Relaxed structures from a DFT study of As on Si's site next to interstitial C in Si (Fd-3m)

They can include metastable forms and reference structures, such as a clean host or a free molecule. Learned potentials proposed many of the starting structures, and made any amorphous part.

A periodic cell (AsCSi215, charge +1), relaxed in HSE06:
217
Lattice="16.3327 0 0 0 0 16.3327 0 -16.3327 0" pbc="T T T"
Si 0.686 -15.656 0.741
Si 11.517 -15.669 0.746
Si 6.113 -15.648 0.667
Si 3.442 -12.911 0.733
Si 8.856 -12.931 0.669
Si 14.282 -12.918 0.745
Si 6.131 -10.202 0.672
Si 11.571 -10.209 0.68
Si 3.41 -7.479 0.673
Si 8.846 -7.486 0.679
Si 14.292 -7.491 0.671
Si 0.679 -4.755 0.67
Si 6.126 -4.763 0.678
Si 11.561 -4.771 0.674
Si 14.272 -2.095 0.746
Si 3.4 -2.037 0.678
Si 8.841 -2.046 0.671
Si 0.699 -10.146 0.752
Si 7.495 -11.565 2.027
Si 4.772 -8.839 2.034
Si 10.207 -8.847 2.038
Si 2.045 -6.115 2.028
Si 7.486 -6.125 2.04
Si 12.926 -6.133 2.03
Si 4.764 -3.401 2.035
Si 10.199 -3.409 2.034
Si 7.476 -0.682 2.027
Si 4.789 -14.292 2.065
Si 10.175 -14.287 2.073
Si 15.651 -14.288 2.08
Si 2.054 -11.553 2.069
Si 12.913 -11.553 2.075
Si 15.647 -8.809 2.079
Si 15.656 -3.436 2.073
Si 2.057 -0.692 2.07
Si 12.916 -0.694 2.07
Si 3.418 -15.653 3.414
Si 8.823 -15.658 3.408
Si 14.282 -15.658 3.417
Si 0.688 -12.92 3.419
Si 6.147 -12.922 3.403
Si 11.552 -12.927 3.418
Si 3.422 -10.191 3.412
Si 8.846 -10.206 3.398
Si 14.289 -10.194 3.42
Si 0.689 -7.458 3.411
Si 6.128 -7.484 3.403
Si 11.566 -7.486 3.398
Si 3.407 -4.765 3.395
Si 8.845 -4.766 3.403
Si 14.284 -4.788 3.408
Si 0.683 -2.055 3.413
Si 11.551 -2.058 3.411
Si 6.126 -2.044 3.396
Si 2.055 -14.286 4.764
Si 7.486 -14.29 4.765
Si 12.92 -14.291 4.766
Si 4.787 -11.558 4.758
Si 10.195 -11.563 4.771
Si 15.654 -11.56 4.77
Si 2.053 -8.826 4.758
Si 7.489 -8.846 4.764
Si 12.924 -8.836 4.77
Si 4.766 -6.123 4.763
Si 10.206 -6.128 4.763
Si 15.651 -6.124 4.768
Si 2.048 -3.414 4.764
Si 7.484 -3.403 4.762
Si 12.916 -3.426 4.756
Si 4.777 -0.683 4.767
Si 10.188 -0.691 4.761
Si 15.652 -0.689 4.76
Si 0.684 -15.654 6.107
Si 6.142 -15.655 6.12
Si 11.55 -15.655 6.11
Si 3.426 -12.921 6.106
Si 8.832 -12.927 6.124
Si 14.284 -12.928 6.119
Si 0.69 -10.186 6.107
Si 6.136 -10.203 6.135
Si 11.561 -10.201 6.121
Si 3.41 -7.479 6.133
Si 8.848 -7.488 6.126
Si 14.289 -7.472 6.122
Si 0.69 -4.782 6.118
Si 6.126 -4.764 6.125
Si 11.563 -4.774 6.134
Si 3.414 -2.055 6.115
Si 14.284 -2.061 6.098
Si 8.837 -2.046 6.133
Si 2.066 -11.545 7.443
Si 15.63 -3.441 7.448
Si 12.907 -0.713 7.444
Si 4.794 -14.281 7.457
Si 10.185 -14.298 7.466
Si 15.671 -14.283 7.465
Si 7.49 -11.567 7.502
Si 12.925 -11.561 7.471
Si 4.772 -8.842 7.492
Si 10.206 -8.847 7.492
Si 15.661 -8.821 7.46
Si 2.046 -6.125 7.498
Si 7.487 -6.126 7.485
Si 12.924 -6.133 7.497
Si 4.769 -3.404 7.49
Si 10.199 -3.411 7.489
Si 2.057 -0.675 7.456
Si 7.485 -0.682 7.499
Si 3.45 -15.658 8.791
Si 14.241 -15.644 8.765
Si 0.707 -12.894 8.79
Si 11.541 -12.929 8.799
Si 3.406 -10.205 8.844
Si 14.289 -10.169 8.795
Si 0.718 -2.12 8.752
Si 11.557 -2.042 8.844
Si 8.847 -15.651 8.855
Si 6.124 -12.928 8.857
Si 8.858 -10.209 8.862
Si 0.684 -7.488 8.853
Si 6.131 -7.482 8.853
Si 11.567 -7.497 8.861
Si 3.408 -4.759 8.853
Si 8.842 -4.769 8.854
Si 14.29 -4.775 8.854
Si 6.121 -2.044 8.858
Si 2.1 -14.272 10.093
Si 12.884 -14.295 10.147
Si 15.677 -11.503 10.115
As 15.646 -0.745 10.11
Si 7.486 -14.289 10.216
Si 4.752 -11.571 10.216
Si 10.227 -11.581 10.213
Si 2.047 -8.851 10.214
Si 12.941 -8.862 10.21
Si 7.489 -8.849 10.214
Si 4.767 -6.121 10.214
Si 10.207 -6.13 10.212
Si 15.653 -6.132 10.215
Si 2.041 -3.399 10.22
Si 7.485 -3.403 10.213
Si 12.918 -3.406 10.198
Si 4.757 -0.672 10.208
Si 10.213 -0.679 10.217
Si 14.454 -13.052 11.338
Si 0.581 -15.482 11.368
Si 6.119 -15.648 11.573
Si 11.576 -15.637 11.569
Si 3.383 -12.947 11.568
Si 8.855 -12.931 11.573
Si 11.661 -10.296 11.581
Si 0.672 -10.211 11.565
Si 6.123 -10.21 11.572
Si 3.406 -7.485 11.57
Si 8.869 -7.509 11.577
Si 14.293 -7.495 11.574
Si 0.68 -4.767 11.57
Si 11.566 -4.766 11.576
Si 6.109 -4.745 11.575
Si 14.269 -2.065 11.593
Si 3.329 -1.96 11.576
Si 8.846 -2.041 11.573
C 15.654 -14.319 11.861
Si 4.756 -14.286 12.931
Si 10.214 -14.291 12.938
Si 13.092 -11.722 12.904
Si 2.013 -11.588 12.931
Si 7.49 -11.569 12.93
Si 4.761 -8.85 12.934
Si 10.259 -8.897 12.919
Si 15.657 -8.853 12.935
Si 2.046 -6.124 12.932
Si 7.488 -6.127 12.926
Si 12.93 -6.131 12.929
Si 4.722 -3.36 12.92
Si 10.208 -3.4 12.934
Si 15.664 -3.403 12.939
Si 7.482 -0.678 12.93
Si 12.949 -0.643 12.94
Si 1.898 -0.546 12.896
Si 15.623 -14.275 13.597
Si 8.846 -15.652 14.291
Si 3.361 -15.622 14.28
Si 11.608 -12.951 14.287
Si 6.124 -12.927 14.29
Si 3.39 -10.218 14.286
Si 8.862 -10.215 14.287
Si 14.312 -10.236 14.291
Si 0.683 -7.485 14.291
Si 6.126 -7.486 14.289
Si 11.573 -7.499 14.288
Si 8.844 -4.764 14.29
Si 14.285 -4.764 14.29
Si 3.398 -4.75 14.287
Si 0.659 -2.005 14.293
Si 6.109 -2.031 14.286
Si 11.58 -2.036 14.287
Si 0.762 -12.795 14.54
Si 14.179 -15.766 14.558
Si 7.485 -14.29 15.648
Si 10.232 -11.577 15.638
Si 12.937 -8.865 15.641
Si 7.496 -8.847 15.643
Si 4.767 -6.115 15.644
Si 10.205 -6.134 15.644
Si 15.654 -6.123 15.648
Si 2.036 -3.382 15.64
Si 7.474 -3.401 15.643
Si 4.735 -0.668 15.634
Si 4.765 -11.566 15.651
Si 2.044 -8.842 15.654
Si 12.928 -3.407 15.656
Si 10.206 -0.68 15.652
Si 2.086 -14.296 15.756
Si 12.861 -14.275 15.778
Si 15.632 -11.483 15.788
Si 15.666 -0.749 15.78

A periodic cell (AsCSi215, charge -1), relaxed in HSE06:
217
Lattice="16.3327 0 0 0 0 16.3327 0 -16.3327 0" pbc="T T T"
Si 0.656 -15.681 0.619
Si 6.136 -15.646 0.648
Si 3.432 -12.906 0.619
Si 14.239 -12.917 0.613
Si 0.668 -10.156 0.614
Si 3.396 -2.054 0.647
Si 11.574 -15.651 0.691
Si 8.842 -12.929 0.69
Si 6.125 -10.209 0.678
Si 11.572 -10.206 0.694
Si 3.401 -7.491 0.691
Si 8.848 -7.48 0.688
Si 14.289 -7.489 0.694
Si 0.679 -4.759 0.69
Si 6.121 -4.752 0.697
Si 11.563 -4.765 0.688
Si 8.835 -2.038 0.697
Si 14.292 -2.041 0.678
Si 15.589 -14.303 1.907
Si 2.053 -11.506 1.907
Si 4.774 -14.285 1.979
Si 10.209 -14.29 2.048
Si 12.944 -11.566 2.042
Si 15.649 -8.861 2.043
Si 10.206 -8.845 2.048
Si 2.04 -6.126 2.048
Si 7.482 -6.121 2.049
Si 12.928 -6.123 2.048
Si 4.749 -3.381 2.044
Si 10.204 -3.399 2.049
Si 2.036 -0.691 1.978
Si 7.464 -0.667 2.044
Si 7.471 -11.572 2.054
Si 4.758 -8.866 2.054
Si 15.656 -3.388 2.054
Si 12.95 -0.675 2.054
Si 0.805 -13.056 3.087
Si 3.215 -15.466 3.261
Si 8.838 -15.649 3.405
Si 14.322 -15.627 3.394
Si 6.098 -12.949 3.396
Si 11.581 -12.93 3.402
Si 14.373 -10.29 3.425
Si 3.377 -10.239 3.394
Si 8.842 -10.21 3.407
Si 0.68 -7.498 3.402
Si 6.121 -7.491 3.404
Si 11.58 -7.497 3.411
Si 3.399 -4.755 3.405
Si 14.293 -4.759 3.407
Si 8.821 -4.738 3.411
Si 0.699 -2.015 3.396
Si 11.575 -2.037 3.404
Si 6.029 -1.946 3.417
C 1.988 -14.243 3.771
Si 15.839 -11.757 4.686
Si 12.969 -8.886 4.741
Si 4.598 -0.516 4.725
Si 7.473 -14.288 4.764
Si 12.945 -14.291 4.763
Si 4.719 -11.619 4.773
Si 10.213 -11.571 4.761
Si 2.042 -8.862 4.763
Si 7.473 -8.858 4.772
Si 4.762 -6.123 4.762
Si 10.202 -6.118 4.759
Si 15.654 -6.13 4.761
Si 2.038 -3.39 4.764
Si 12.941 -3.39 4.772
Si 7.432 -3.349 4.75
Si 10.206 -0.679 4.762
Si 15.703 -0.635 4.773
As 1.621 -13.871 5.567
Si 11.575 -15.652 6.119
Si 6.097 -15.646 6.114
Si 14.363 -12.969 6.103
Si 8.845 -12.93 6.121
Si 0.719 -10.28 6.103
Si 6.096 -10.232 6.121
Si 11.592 -10.219 6.116
Si 3.402 -7.492 6.119
Si 8.848 -7.491 6.121
Si 14.302 -7.509 6.116
Si 0.68 -4.761 6.121
Si 6.123 -4.755 6.119
Si 11.575 -4.765 6.121
Si 3.397 -2.014 6.115
Si 8.838 -2.04 6.119
Si 14.316 -2.012 6.121
Si 0.608 -15.791 6.412
Si 3.541 -12.856 6.412
Si 10.21 -14.292 7.478
Si 7.484 -11.571 7.486
Si 12.974 -11.594 7.451
Si 10.222 -8.853 7.474
Si 15.677 -8.89 7.451
Si 4.762 -8.844 7.492
Si 2.042 -6.127 7.478
Si 7.491 -6.119 7.477
Si 12.936 -6.139 7.473
Si 4.761 -3.387 7.47
Si 10.202 -3.408 7.477
Si 15.654 -3.401 7.486
Si 7.47 -0.678 7.47
Si 12.927 -0.679 7.492
Si 4.857 -14.324 7.607
Si 15.58 -14.327 7.608
Si 2.077 -11.496 7.608
Si 2.075 -0.774 7.607
Si 8.839 -15.65 8.835
Si 11.585 -12.931 8.826
Si 8.851 -10.204 8.835
Si 14.302 -10.219 8.832
Si 0.681 -7.502 8.826
Si 6.13 -7.479 8.838
Si 11.572 -7.489 8.841
Si 3.4 -4.756 8.835
Si 8.848 -4.765 8.845
Si 14.287 -4.768 8.835
Si 6.125 -2.041 8.845
Si 11.562 -2.047 8.838
Si 3.417 -15.667 8.904
Si 14.222 -15.667 8.932
Si 0.683 -12.933 8.876
Si 6.177 -12.919 8.914
Si 3.418 -10.139 8.932
Si 0.669 -2.094 8.914
Si 2.042 -14.292 10.234
Si 7.522 -14.293 10.243
Si 4.778 -11.554 10.236
Si 10.221 -11.568 10.187
Si 15.65 -11.567 10.22
Si 12.937 -8.854 10.194
Si 7.492 -8.841 10.2
Si 4.766 -6.115 10.196
Si 10.211 -6.128 10.205
Si 15.651 -6.138 10.187
Si 2.043 -3.439 10.243
Si 7.487 -3.403 10.205
Si 12.924 -3.409 10.199
Si 4.78 -0.697 10.24
Si 10.198 -0.682 10.196
Si 15.637 -0.695 10.236
Si 12.883 -14.287 10.252
Si 2.037 -8.8 10.252
Si 0.675 -15.66 11.58
Si 6.142 -15.655 11.584
Si 11.534 -15.657 11.586
Si 3.41 -12.924 11.58
Si 8.876 -12.923 11.572
Si 14.28 -12.926 11.577
Si 0.677 -10.197 11.577
Si 6.142 -10.193 11.58
Si 11.569 -10.206 11.557
Si 3.408 -7.451 11.586
Si 8.849 -7.485 11.569
Si 14.289 -7.486 11.557
Si 0.673 -4.793 11.573
Si 6.126 -4.764 11.566
Si 11.568 -4.766 11.569
Si 3.406 -2.058 11.585
Si 14.276 -2.059 11.58
Si 8.847 -2.043 11.566
Si 4.773 -14.291 12.931
Si 10.196 -14.291 12.942
Si 15.643 -14.291 12.93
Si 2.042 -11.56 12.93
Si 7.51 -11.56 12.923
Si 12.918 -11.563 12.93
Si 4.772 -8.827 12.927
Si 10.211 -8.847 12.928
Si 15.646 -8.835 12.93
Si 2.042 -6.114 12.942
Si 7.486 -6.123 12.931
Si 12.93 -6.128 12.928
Si 4.769 -3.414 12.941
Si 10.206 -3.403 12.931
Si 15.643 -3.428 12.923
Si 2.041 -0.69 12.932
Si 7.497 -0.685 12.941
Si 12.909 -0.689 12.927
Si 3.403 -15.653 14.284
Si 8.853 -15.652 14.301
Si 14.272 -15.657 14.275
Si 0.677 -12.926 14.282
Si 6.148 -12.923 14.27
Si 11.548 -12.925 14.282
Si 3.408 -10.189 14.275
Si 8.855 -10.202 14.3
Si 14.279 -10.195 14.282
Si 0.676 -7.465 14.283
Si 6.127 -7.477 14.303
Si 11.569 -7.486 14.292
Si 3.402 -4.77 14.301
Si 8.844 -4.761 14.294
Si 14.285 -4.772 14.3
Si 0.673 -2.065 14.27
Si 6.13 -2.046 14.292
Si 11.56 -2.044 14.303
Si 2.04 -14.289 15.635
Si 7.496 -14.285 15.641
Si 12.897 -14.293 15.619
Si 4.786 -11.554 15.609
Si 15.64 -11.557 15.626
Si 2.044 -8.814 15.62
Si 2.035 -3.414 15.641
Si 4.766 -0.683 15.64
Si 15.637 -0.703 15.609
Si 10.207 -11.565 15.666
Si 7.489 -8.842 15.66
Si 12.926 -8.843 15.66
Si 4.764 -6.122 15.671
Si 10.207 -6.124 15.653
Si 15.648 -6.124 15.666
Si 7.485 -3.402 15.661
Si 12.925 -3.406 15.66
Si 10.205 -0.681 15.671

A periodic cell (AsCSi215, charge +1), relaxed in HSE06:
217
Lattice="16.3327 0 0 0 0 16.3327 0 -16.3327 0" pbc="T T T"
Si 0.653 -15.688 0.577
Si 3.428 -12.91 0.586
Si 14.238 -12.908 0.622
Si 0.656 -10.184 0.647
Si 6.126 -15.658 0.666
Si 11.566 -15.653 0.685
Si 8.847 -12.929 0.687
Si 6.128 -10.207 0.678
Si 11.569 -10.203 0.689
Si 3.401 -7.49 0.692
Si 8.847 -7.478 0.688
Si 14.287 -7.489 0.691
Si 0.68 -4.764 0.687
Si 6.121 -4.753 0.697
Si 11.561 -4.767 0.687
Si 3.407 -2.04 0.668
Si 8.834 -2.042 0.694
Si 14.288 -2.047 0.674
Si 15.57 -14.359 1.871
Si 2.097 -11.528 1.917
Si 10.207 -14.291 2.045
Si 4.773 -14.238 1.964
Si 7.483 -11.567 2.043
Si 12.932 -11.564 2.045
Si 4.762 -8.861 2.048
Si 10.207 -8.842 2.046
Si 2.04 -6.126 2.047
Si 7.48 -6.121 2.049
Si 12.927 -6.124 2.046
Si 10.2 -3.403 2.047
Si 15.65 -3.398 2.041
Si 1.992 -0.681 1.968
Si 12.931 -0.687 2.039
Si 15.643 -8.856 2.051
Si 4.754 -3.385 2.053
Si 7.47 -0.672 2.051
Si 0.73 -13.054 3.097
Si 3.245 -15.485 3.286
Si 8.845 -15.652 3.405
Si 14.292 -15.639 3.388
Si 6.12 -12.941 3.4
Si 11.57 -12.929 3.4
Si 14.345 -10.271 3.421
Si 3.388 -10.229 3.409
Si 8.845 -10.206 3.407
Si 0.679 -7.493 3.402
Si 6.122 -7.491 3.408
Si 11.577 -7.493 3.41
Si 3.401 -4.761 3.405
Si 14.292 -4.761 3.406
Si 8.821 -4.742 3.411
Si 0.692 -2.031 3.397
Si 6.044 -1.959 3.42
Si 11.568 -2.044 3.404
C 1.962 -14.249 3.818
Si 15.796 -11.716 4.697
Si 7.487 -14.289 4.765
Si 12.932 -14.29 4.759
Si 4.764 -11.587 4.772
Si 10.212 -11.567 4.763
Si 2.042 -8.852 4.763
Si 12.957 -8.875 4.751
Si 7.485 -8.848 4.771
Si 4.764 -6.123 4.764
Si 10.202 -6.117 4.761
Si 15.653 -6.129 4.762
Si 2.039 -3.399 4.762
Si 7.441 -3.357 4.759
Si 12.934 -3.398 4.768
Si 10.207 -0.683 4.763
Si 15.663 -0.665 4.752
Si 4.629 -0.536 4.752
As 1.608 -13.782 5.624
Si 11.571 -15.654 6.12
Si 6.122 -15.646 6.122
Si 14.336 -12.959 6.1
Si 8.849 -12.926 6.123
Si 0.718 -10.263 6.101
Si 6.123 -10.211 6.136
Si 11.583 -10.213 6.12
Si 3.406 -7.489 6.122
Si 8.852 -7.485 6.127
Si 14.3 -7.503 6.118
Si 0.679 -4.763 6.121
Si 6.125 -4.758 6.122
Si 11.574 -4.767 6.125
Si 3.396 -2.026 6.113
Si 8.845 -2.045 6.122
Si 14.298 -2.029 6.129
Si 0.574 -15.798 6.367
Si 3.611 -12.844 6.406
Si 10.21 -14.292 7.479
Si 7.496 -11.568 7.494
Si 12.961 -11.584 7.457
Si 15.671 -8.883 7.454
Si 4.768 -8.837 7.494
Si 10.221 -8.848 7.48
Si 2.043 -6.126 7.478
Si 7.492 -6.118 7.482
Si 12.936 -6.137 7.478
Si 4.766 -3.391 7.473
Si 10.205 -3.411 7.482
Si 15.653 -3.404 7.486
Si 7.482 -0.687 7.476
Si 12.92 -0.682 7.492
Si 4.881 -14.335 7.618
Si 15.571 -14.312 7.59
Si 2.08 -11.496 7.589
Si 2.08 -0.752 7.577
Si 8.844 -15.651 8.837
Si 11.581 -12.93 8.828
Si 8.856 -10.2 8.845
Si 14.299 -10.215 8.833
Si 0.683 -7.501 8.826
Si 6.133 -7.475 8.845
Si 11.574 -7.487 8.845
Si 3.401 -4.756 8.834
Si 8.85 -4.766 8.849
Si 14.288 -4.769 8.839
Si 6.128 -2.044 8.846
Si 11.561 -2.05 8.843
Si 3.418 -15.663 8.899
Si 14.226 -15.674 8.923
Si 0.688 -12.933 8.868
Si 6.19 -12.913 8.922
Si 3.431 -10.145 8.926
Si 0.665 -2.079 8.897
Si 2.043 -14.291 10.231
Si 7.529 -14.296 10.247
Si 12.887 -14.285 10.245
Si 4.783 -11.556 10.24
Si 10.223 -11.566 10.193
Si 15.65 -11.565 10.212
Si 12.937 -8.852 10.197
Si 2.038 -8.805 10.245
Si 7.493 -8.839 10.205
Si 4.766 -6.111 10.199
Si 10.211 -6.127 10.208
Si 15.652 -6.14 10.187
Si 2.045 -3.43 10.232
Si 7.488 -3.405 10.209
Si 12.925 -3.411 10.202
Si 4.78 -0.699 10.234
Si 10.198 -0.685 10.199
Si 15.638 -0.694 10.234
Si 0.676 -15.659 11.576
Si 6.141 -15.657 11.579
Si 11.535 -15.658 11.584
Si 3.411 -12.925 11.578
Si 8.881 -12.923 11.579
Si 14.282 -12.925 11.57
Si 0.677 -10.198 11.571
Si 6.143 -10.192 11.585
Si 11.572 -10.205 11.561
Si 3.408 -7.451 11.584
Si 8.85 -7.484 11.572
Si 14.29 -7.486 11.559
Si 0.675 -4.793 11.568
Si 6.127 -4.764 11.57
Si 11.568 -4.766 11.571
Si 3.407 -2.059 11.579
Si 14.277 -2.06 11.579
Si 8.847 -2.043 11.569
Si 4.774 -14.292 12.924
Si 15.642 -14.292 12.921
Si 2.042 -11.559 12.922
Si 7.512 -11.559 12.925
Si 12.924 -11.564 12.928
Si 4.772 -8.822 12.927
Si 10.212 -8.847 12.928
Si 15.647 -8.839 12.928
Si 7.487 -6.123 12.932
Si 12.929 -6.13 12.927
Si 4.767 -3.413 12.941
Si 10.205 -3.405 12.931
Si 15.642 -3.433 12.918
Si 2.041 -0.692 12.923
Si 7.493 -0.686 12.94
Si 12.907 -0.691 12.923
Si 10.198 -14.293 12.95
Si 2.041 -6.116 12.951
Si 3.408 -15.659 14.271
Si 8.842 -15.655 14.306
Si 14.269 -15.655 14.267
Si 0.671 -12.923 14.269
Si 6.147 -12.928 14.268
Si 11.557 -12.924 14.286
Si 3.403 -10.187 14.27
Si 8.855 -10.202 14.3
Si 14.279 -10.194 14.282
Si 0.674 -7.481 14.293
Si 6.127 -7.475 14.303
Si 11.568 -7.485 14.292
Si 3.404 -4.761 14.309
Si 8.845 -4.762 14.295
Si 14.285 -4.774 14.297
Si 0.677 -2.07 14.261
Si 6.13 -2.049 14.293
Si 11.558 -2.045 14.3
Si 2.038 -14.292 15.606
Si 12.901 -14.301 15.624
Si 15.64 -11.562 15.625
Si 4.796 -11.539 15.595
Si 2.048 -8.835 15.64
Si 4.765 -0.682 15.639
Si 15.622 -0.721 15.586
Si 7.485 -14.281 15.653
Si 10.21 -11.565 15.661
Si 7.491 -8.839 15.657
Si 12.926 -8.843 15.657
Si 4.764 -6.121 15.67
Si 10.206 -6.125 15.652
Si 15.648 -6.128 15.662
Si 2.03 -3.402 15.653
Si 7.484 -3.405 15.66
Si 12.921 -3.411 15.654
Si 10.199 -0.684 15.666

A periodic cell (AsCSi215, net moment 1 μB), relaxed in HSE06:
217
Lattice="16.3327 0 0 0 0 16.3327 0 -16.3327 0" pbc="T T T"
Si 0.687 -15.656 0.726
Si 6.114 -15.648 0.668
Si 3.447 -12.918 0.74
Si 8.861 -12.931 0.665
Si 14.289 -12.925 0.721
Si 6.131 -10.204 0.671
Si 11.577 -10.215 0.674
Si 3.409 -7.479 0.672
Si 8.849 -7.488 0.677
Si 14.293 -7.498 0.665
Si 0.678 -4.754 0.669
Si 6.126 -4.763 0.678
Si 11.564 -4.77 0.671
Si 14.279 -2.09 0.746
Si 3.4 -2.036 0.677
Si 8.841 -2.046 0.671
Si 11.507 -15.666 0.761
Si 0.696 -10.146 0.76
Si 7.499 -11.567 2.024
Si 10.212 -8.851 2.033
Si 4.772 -8.84 2.033
Si 2.045 -6.115 2.027
Si 7.487 -6.126 2.039
Si 12.928 -6.137 2.024
Si 4.763 -3.401 2.035
Si 10.201 -3.41 2.033
Si 7.476 -0.681 2.028
Si 4.795 -14.29 2.071
Si 10.166 -14.288 2.083
Si 15.652 -14.289 2.07
Si 2.057 -11.554 2.069
Si 12.924 -11.562 2.063
Si 15.65 -8.806 2.083
Si 15.653 -3.436 2.074
Si 2.052 -0.688 2.064
Si 12.915 -0.695 2.07
Si 3.417 -15.654 3.412
Si 8.818 -15.658 3.416
Si 14.284 -15.658 3.412
Si 0.688 -12.923 3.414
Si 6.153 -12.923 3.405
Si 11.556 -12.926 3.414
Si 3.422 -10.193 3.412
Si 8.848 -10.207 3.395
Si 14.289 -10.197 3.415
Si 0.688 -7.454 3.414
Si 6.128 -7.485 3.403
Si 11.568 -7.487 3.394
Si 3.406 -4.765 3.395
Si 8.846 -4.767 3.403
Si 14.286 -4.793 3.406
Si 0.685 -2.055 3.41
Si 11.553 -2.059 3.412
Si 6.126 -2.043 3.397
Si 2.055 -14.287 4.762
Si 7.482 -14.29 4.771
Si 12.922 -14.292 4.764
Si 4.79 -11.558 4.757
Si 10.198 -11.563 4.768
Si 15.655 -11.562 4.767
Si 2.053 -8.826 4.758
Si 7.491 -8.847 4.762
Si 12.925 -8.837 4.768
Si 4.766 -6.123 4.762
Si 10.208 -6.13 4.762
Si 15.651 -6.122 4.771
Si 2.047 -3.413 4.765
Si 7.485 -3.403 4.762
Si 12.918 -3.43 4.755
Si 4.775 -0.683 4.768
Si 10.19 -0.691 4.762
Si 15.653 -0.689 4.758
Si 0.684 -15.654 6.107
Si 6.139 -15.654 6.123
Si 11.552 -15.655 6.11
Si 3.427 -12.921 6.104
Si 8.832 -12.927 6.121
Si 14.285 -12.928 6.119
Si 0.689 -10.187 6.106
Si 6.137 -10.204 6.135
Si 11.561 -10.2 6.12
Si 3.41 -7.479 6.133
Si 8.849 -7.488 6.126
Si 14.289 -7.472 6.12
Si 0.689 -4.779 6.121
Si 6.126 -4.764 6.125
Si 11.564 -4.775 6.134
Si 3.413 -2.054 6.117
Si 14.285 -2.064 6.095
Si 8.838 -2.046 6.134
Si 2.067 -11.547 7.442
Si 12.911 -0.715 7.443
Si 4.791 -14.282 7.46
Si 10.182 -14.297 7.461
Si 15.671 -14.283 7.466
Si 7.491 -11.566 7.502
Si 12.924 -11.56 7.47
Si 4.772 -8.842 7.492
Si 10.207 -8.847 7.494
Si 15.658 -8.822 7.459
Si 2.045 -6.125 7.499
Si 7.487 -6.126 7.486
Si 12.925 -6.133 7.498
Si 4.769 -3.404 7.492
Si 10.201 -3.411 7.489
Si 15.631 -3.438 7.451
Si 2.057 -0.674 7.459
Si 7.484 -0.682 7.499
Si 3.446 -15.654 8.796
Si 14.243 -15.648 8.765
Si 0.71 -12.893 8.79
Si 11.532 -12.927 8.792
Si 3.407 -10.206 8.845
Si 14.287 -10.167 8.794
Si 0.713 -2.113 8.758
Si 11.56 -2.042 8.845
Si 8.848 -15.652 8.855
Si 6.124 -12.928 8.857
Si 8.858 -10.21 8.864
Si 0.684 -7.491 8.854
Si 6.131 -7.482 8.854
Si 11.569 -7.497 8.864
Si 3.406 -4.758 8.855
Si 8.843 -4.769 8.855
Si 14.291 -4.773 8.855
Si 6.12 -2.042 8.86
Si 2.093 -14.273 10.099
Si 12.876 -14.294 10.126
Si 15.67 -11.508 10.105
As 15.655 -0.728 10.12
Si 7.488 -14.289 10.215
Si 4.752 -11.571 10.218
Si 10.229 -11.575 10.215
Si 2.043 -8.858 10.217
Si 12.935 -8.866 10.214
Si 7.49 -8.848 10.215
Si 4.765 -6.122 10.215
Si 10.209 -6.128 10.214
Si 15.653 -6.133 10.215
Si 2.04 -3.395 10.221
Si 7.485 -3.403 10.214
Si 12.923 -3.401 10.202
Si 4.755 -0.671 10.209
Si 10.216 -0.677 10.218
Si 14.449 -13.067 11.315
Si 0.575 -15.455 11.404
Si 6.12 -15.648 11.573
Si 11.582 -15.635 11.565
Si 3.381 -12.945 11.567
Si 8.858 -12.931 11.572
Si 11.667 -10.304 11.594
Si 0.669 -10.225 11.564
Si 6.123 -10.21 11.573
Si 3.404 -7.488 11.571
Si 8.868 -7.506 11.579
Si 14.294 -7.5 11.573
Si 0.679 -4.765 11.571
Si 11.569 -4.764 11.578
Si 6.106 -4.743 11.577
Si 14.271 -2.052 11.594
Si 3.323 -1.952 11.581
Si 8.848 -2.041 11.573
C 15.636 -14.314 11.869
Si 4.754 -14.286 12.93
Si 10.219 -14.29 12.937
Si 13.123 -11.757 12.893
Si 2.009 -11.598 12.941
Si 7.492 -11.57 12.93
Si 4.759 -8.853 12.938
Si 10.258 -8.897 12.913
Si 15.657 -8.861 12.934
Si 2.044 -6.125 12.932
Si 7.486 -6.125 12.926
Si 12.933 -6.133 12.929
Si 4.718 -3.356 12.918
Si 10.212 -3.396 12.938
Si 15.664 -3.397 12.937
Si 7.483 -0.678 12.93
Si 12.957 -0.631 12.95
Si 1.891 -0.536 12.895
Si 15.449 -14.101 13.617
Si 8.85 -15.652 14.29
Si 3.362 -15.624 14.281
Si 11.627 -12.963 14.284
Si 6.123 -12.928 14.289
Si 14.326 -10.262 14.286
Si 3.386 -10.223 14.287
Si 8.867 -10.217 14.286
Si 0.682 -7.49 14.289
Si 6.127 -7.487 14.289
Si 11.578 -7.506 14.286
Si 8.847 -4.766 14.29
Si 14.286 -4.762 14.289
Si 3.397 -4.749 14.287
Si 0.659 -1.999 14.292
Si 6.11 -2.033 14.287
Si 11.585 -2.028 14.287
Si 0.77 -12.825 14.537
Si 14.19 -15.751 14.555
Si 7.487 -14.29 15.647
Si 10.243 -11.586 15.628
Si 12.948 -8.88 15.628
Si 7.499 -8.85 15.642
Si 4.766 -6.116 15.644
Si 10.21 -6.137 15.642
Si 15.654 -6.125 15.645
Si 2.034 -3.379 15.637
Si 7.476 -3.403 15.643
Si 4.737 -0.668 15.633
Si 4.763 -11.569 15.654
Si 2.042 -8.845 15.658
Si 12.931 -3.402 15.657
Si 10.208 -0.678 15.657
Si 2.098 -14.291 15.753
Si 12.856 -14.303 15.779
Si 15.666 -11.495 15.777
Si 15.655 -0.744 15.765
